Relaxed structures from a DFT study of a free-standing 0.56 nm diameter [111] nanowire of Au (Fm-3m); 10 atoms per repeat

They can include metastable forms, forms that only their symmetry keeps from distorting, and reference structures, such as a clean host or a free molecule. Many lattices were held, and may come from another functional.

A wire (10 Au atoms), relaxed in PBEsol:
10
Lattice="7.1486 0 0 0 16.1 0 0 -8.05 13.943" pbc="T F F"
Au 6.594 5.109 5.094
Au 4.534 3.291 5.451
Au 2.058 4.715 5.777
Au 0 2.687 6.199
Au 4.534 5.709 6.847
Au 2.615 2.341 7.096
Au 0 5.363 7.744
Au 5.09 3.335 8.166
Au 2.615 4.759 8.492
Au 0.555 2.941 8.849

A wire (10 Au atoms), relaxed in r2SCAN:
10
Lattice="7.1486 0 0 0 16.1 0 0 -8.05 13.943" pbc="T F F"
Au 6.599 5.114 5.085
Au 4.534 3.276 5.429
Au 2.075 4.727 5.756
Au 0 2.651 6.178
Au 4.534 5.735 6.849
Au 2.614 2.315 7.094
Au 0 5.399 7.765
Au 5.074 3.323 8.187
Au 2.614 4.774 8.514
Au 0.549 2.936 8.858
